Relaxed structures from a DFT study of one Na atom on free-standing monolayer 1H-WSe2 with one Se vacancy in the upper face

They can include metastable forms and reference structures, such as a clean host or a free molecule. Learned potentials proposed many of the starting structures, and made any amorphous part.

A slab (NaSe53W27, net moment 1 μB), relaxed in r2SCAN+rVV10:
81
Lattice="14.8463 8.5715 0 -14.8463 8.5715 0 0 0 17" pbc="T T F"
Se -0.023 0.013 6.254
Se 1.65 2.848 6.419
Se -4.955 2.885 6.443
Se -1.668 2.909 6.371
Se -9.883 5.732 6.435
Se 9.899 5.738 6.447
Se 0.002 5.751 6.438
Se -11.571 8.611 6.415
Se 11.545 8.605 6.395
Se 0.001 11.446 6.447
Se -1.636 14.307 6.402
Se 1.662 14.281 6.373
Se 4.943 2.878 6.464
Se -6.597 5.744 6.458
Se -3.307 5.748 6.452
Se 3.3 5.721 6.464
Se 6.597 5.733 6.472
Se -8.26 8.604 6.463
Se -4.954 8.605 6.471
Se -1.653 8.602 6.461
Se 1.654 8.593 6.461
Se 4.952 8.584 6.471
Se 8.252 8.594 6.457
Se 3.302 11.44 6.452
Se 6.602 11.444 6.458
Se -6.602 11.454 6.472
Se -3.295 11.458 6.459
W 1.512 0.886 8.024
W -1.564 0.999 7.973
W 0.074 15.337 7.981
W -6.596 3.835 8.119
W -3.291 3.824 8.098
W -0.014 3.813 8.066
W 3.28 3.803 8.118
W 6.592 3.829 8.137
W -11.568 6.688 8.064
W -8.256 6.693 8.118
W -4.949 6.693 8.128
W -1.649 6.688 8.115
W 1.648 6.681 8.121
W 4.944 6.678 8.137
W 8.26 6.692 8.124
W 11.578 6.71 8.071
W -9.931 9.545 8.117
W -6.61 9.55 8.136
W 0.003 9.549 8.123
W 3.301 9.546 8.129
W 6.607 9.543 8.13
W -3.297 9.559 8.132
W 9.92 9.555 8.1
W -4.941 12.414 8.125
W -1.631 12.422 8.104
W 1.647 12.418 8.1
W 4.947 12.405 8.114
Se -1.606 2.82 9.734
Se 1.571 2.777 9.73
Se -11.668 8.573 9.732
Se 11.667 8.619 9.709
Se -1.566 14.409 9.709
Se 1.626 14.381 9.737
Se -4.934 2.877 9.773
Se 4.925 2.866 9.793
Se -6.605 5.739 9.787
Se -3.291 5.721 9.779
Se -0.003 5.704 9.763
Se 3.281 5.709 9.791
Se 6.607 5.738 9.797
Se -9.926 5.751 9.761
Se 9.941 5.763 9.769
Se -8.281 8.593 9.789
Se -4.95 8.599 9.796
Se -1.646 8.592 9.788
Se 1.648 8.588 9.79
Se 4.952 8.592 9.796
Se 8.282 8.6 9.784
Se -6.594 11.459 9.797
Se -3.278 11.48 9.787
Se 0.006 11.468 9.776
Se 3.29 11.469 9.78
Se 6.598 11.457 9.785
Na 14.741 8.554 10.746

A slab (NaSe53W27, net moment 1 μB), relaxed in r2SCAN+rVV10:
81
Lattice="14.8463 8.5715 0 -14.8463 8.5715 0 0 0 17" pbc="T T F"
Na -0.017 15.127 5.719
Se -0.024 0.017 7.715
Se 1.654 2.825 7.899
Se -4.96 2.864 7.925
Se -1.676 2.884 7.85
Se 4.947 2.856 7.943
Se -9.873 5.708 7.914
Se -6.593 5.718 7.944
Se -3.307 5.723 7.935
Se 0.001 5.722 7.918
Se 3.298 5.698 7.945
Se 9.887 5.714 7.925
Se -11.569 8.595 7.894
Se -8.253 8.577 7.943
Se -1.656 8.57 7.943
Se 1.655 8.561 7.943
Se 8.243 8.568 7.937
Se 11.536 8.591 7.868
Se -3.305 11.424 7.937
Se 0 11.41 7.919
Se 3.309 11.407 7.932
Se 6.602 11.419 7.943
Se 1.683 14.245 7.858
Se -1.655 14.274 7.888
Se 6.592 5.708 7.955
Se -4.955 8.576 7.955
Se 4.951 8.556 7.955
Se -6.603 11.428 7.955
W -1.565 0.968 9.447
W 0.081 15.327 9.446
W -0.015 3.781 9.543
W 11.566 6.7 9.544
W -13.342 9.433 9.502
W 3.286 15.24 9.538
W -6.597 3.81 9.604
W -3.292 3.798 9.578
W 3.281 3.779 9.597
W 6.59 3.804 9.619
W -8.253 6.668 9.601
W -4.947 6.666 9.614
W -1.649 6.658 9.597
W 1.645 6.652 9.602
W 4.941 6.652 9.621
W 8.255 6.667 9.606
W -9.927 9.52 9.593
W -6.609 9.524 9.619
W -3.299 9.531 9.613
W 0.002 9.522 9.599
W 3.299 9.518 9.611
W 6.604 9.517 9.613
W 9.914 9.53 9.576
W -4.94 12.391 9.605
W -1.632 12.385 9.574
W 1.644 12.382 9.573
W 4.946 12.383 9.594
Se 1.57 2.739 11.205
Se -1.603 2.773 11.208
Se -0.005 5.667 11.245
Se 9.945 5.745 11.248
Se -11.678 8.557 11.203
Se 11.675 8.603 11.181
Se 4.916 14.303 11.242
Se -1.554 14.396 11.162
Se 1.614 14.367 11.2
Se -4.931 2.848 11.254
Se -6.604 5.713 11.273
Se -3.287 5.689 11.264
Se 3.277 5.679 11.274
Se 6.605 5.712 11.281
Se -8.283 8.569 11.272
Se -4.949 8.574 11.281
Se -1.645 8.565 11.268
Se 1.644 8.561 11.27
Se 4.949 8.565 11.281
Se 8.282 8.575 11.266
Se -9.925 11.409 11.273
Se -6.593 11.436 11.279
Se 0.004 11.446 11.252
Se 3.285 11.446 11.259
Se 6.595 11.433 11.269
Se -3.275 11.459 11.265

A slab (NaSe53W27, net moment 1 μB), relaxed in r2SCAN+rVV10:
81
Lattice="14.8463 8.5715 0 -14.8463 8.5715 0 0 0 17" pbc="T T F"
Na 13.045 7.533 5.714
Se 14.84 8.568 7.715
Se 1.657 2.829 7.902
Se -4.965 2.872 7.928
Se -1.67 2.886 7.852
Se 4.945 2.855 7.949
Se -9.885 5.71 7.921
Se -6.601 5.721 7.95
Se -3.309 5.723 7.94
Se 0.002 5.728 7.921
Se 3.298 5.702 7.95
Se 9.89 5.711 7.927
Se -11.569 8.593 7.903
Se -8.259 8.577 7.95
Se -1.656 8.572 7.948
Se 1.654 8.566 7.949
Se 8.236 8.571 7.939
Se 11.536 8.6 7.892
Se -3.307 11.419 7.939
Se 0.004 11.408 7.927
Se 3.302 11.416 7.94
Se 6.595 11.424 7.948
Se -1.632 14.262 7.891
Se 1.665 14.254 7.852
Se 6.591 5.709 7.959
Se -4.959 8.574 7.96
Se 4.946 8.562 7.96
Se -6.607 11.425 7.959
W 1.501 0.869 9.506
W -1.537 0.979 9.454
W -0.014 3.788 9.545
W 11.574 6.682 9.549
W 3.273 15.237 9.545
W 0.078 15.32 9.452
W -6.6 3.812 9.608
W -3.291 3.796 9.581
W 3.281 3.783 9.601
W 6.589 3.805 9.623
W -8.26 6.669 9.608
W -4.951 6.665 9.618
W -1.649 6.659 9.602
W 1.645 6.656 9.608
W 4.94 6.656 9.625
W 8.257 6.67 9.607
W -9.93 9.522 9.601
W -6.612 9.522 9.625
W -3.302 9.529 9.617
W 0.001 9.521 9.607
W 3.296 9.523 9.618
W 6.601 9.52 9.617
W 9.902 9.538 9.579
W -4.942 12.388 9.607
W -1.636 12.378 9.578
W 1.641 12.395 9.58
W 4.942 12.386 9.602
Se 1.571 2.745 11.209
Se -1.597 2.778 11.215
Se -0.004 5.671 11.249
Se 9.946 5.743 11.249
Se -11.685 8.56 11.209
Se 11.68 8.604 11.17
Se 4.909 14.305 11.249
Se -1.556 14.384 11.17
Se 1.606 14.371 11.214
Se -4.933 2.849 11.259
Se 4.92 2.841 11.279
Se -6.609 5.714 11.278
Se -3.289 5.688 11.266
Se 3.278 5.683 11.279
Se 6.606 5.715 11.282
Se -8.286 8.57 11.279
Se -4.952 8.572 11.286
Se -1.648 8.564 11.274
Se 1.644 8.563 11.277
Se 4.947 8.569 11.285
Se 8.281 8.576 11.27
Se -6.594 11.436 11.282
Se 0.001 11.447 11.258
Se 6.592 11.434 11.274
Se -3.279 11.455 11.27
Se 3.281 11.451 11.266

A slab (NaSe53W27, net moment 1 μB), relaxed in r2SCAN+rVV10:
81
Lattice="14.8463 8.5715 0 -14.8463 8.5715 0 0 0 17" pbc="T T F"
Na -0.002 2.072 5.715
Se -0.001 0.003 7.716
Se -1.68 2.848 7.893
Se 1.678 2.849 7.893
Se -6.597 5.715 7.948
Se -3.305 5.721 7.939
Se -0.001 5.717 7.928
Se 3.303 5.721 7.939
Se 6.594 5.715 7.948
Se -11.514 8.57 7.853
Se -8.237 8.571 7.94
Se 8.235 8.571 7.94
Se 11.512 8.57 7.853
Se -9.879 11.43 7.928
Se -6.593 11.423 7.949
Se -3.29 11.431 7.949
Se -0.001 11.427 7.948
Se 3.288 11.431 7.949
Se 6.59 11.423 7.949
Se 9.877 11.431 7.928
Se -4.96 14.273 7.921
Se -1.622 14.289 7.901
Se 1.62 14.289 7.902
Se 4.958 14.272 7.922
Se -4.943 8.574 7.959
Se -1.65 8.575 7.959
Se 1.648 8.575 7.959
Se 4.941 8.574 7.959
W -11.561 6.685 9.546
W 11.559 6.685 9.545
W -13.231 9.411 9.455
W 13.229 9.41 9.455
W -0.002 15.403 9.505
W -3.31 3.794 9.58
W -0.001 3.774 9.551
W 3.307 3.794 9.579
W -8.256 6.666 9.602
W -4.945 6.662 9.617
W -1.648 6.652 9.607
W 1.646 6.652 9.607
W 4.943 6.662 9.617
W 8.254 6.666 9.602
W -9.915 9.519 9.581
W -6.6 9.522 9.618
W -3.296 9.531 9.624
W -0.001 9.529 9.622
W 3.293 9.532 9.624
W 6.598 9.522 9.618
W 9.914 9.519 9.581
W -8.246 12.376 9.608
W -4.942 12.385 9.607
W -1.636 12.404 9.6
W 1.634 12.404 9.6
W 4.94 12.385 9.608
W 8.244 12.376 9.608
Se -1.612 2.722 11.172
Se 1.611 2.723 11.172
Se -9.935 5.735 11.249
Se 9.933 5.735 11.249
Se -11.643 8.561 11.216
Se 11.641 8.561 11.215
Se -1.593 14.404 11.209
Se 1.589 14.405 11.209
Se -6.607 5.712 11.274
Se -3.288 5.679 11.271
Se -0.001 5.654 11.25
Se 3.286 5.679 11.27
Se 6.605 5.712 11.274
Se -8.277 8.571 11.266
Se -4.948 8.569 11.285
Se -1.647 8.56 11.282
Se 1.645 8.56 11.282
Se 4.946 8.569 11.285
Se 8.275 8.571 11.266
Se -9.913 11.414 11.259
Se -6.594 11.433 11.277
Se 6.592 11.433 11.278
Se 9.911 11.414 11.259
Se -3.283 11.458 11.278
Se -0.001 11.456 11.278
Se 3.281 11.458 11.278
